Relaxed crystal structures

Mn6N (C2/m), relaxed in r2SCAN:
{"group": "C2/m", "cell": {"a": 4.736, "b": 8.684, "c": 4.487, "beta": 92.25}, "sites": [["Mn", "4i", 0.3173, 0, 0.7375], ["Mn", "8j", 0.188, 0.1669, 0.2582], ["N", "2a", 0, 0, 0]]}
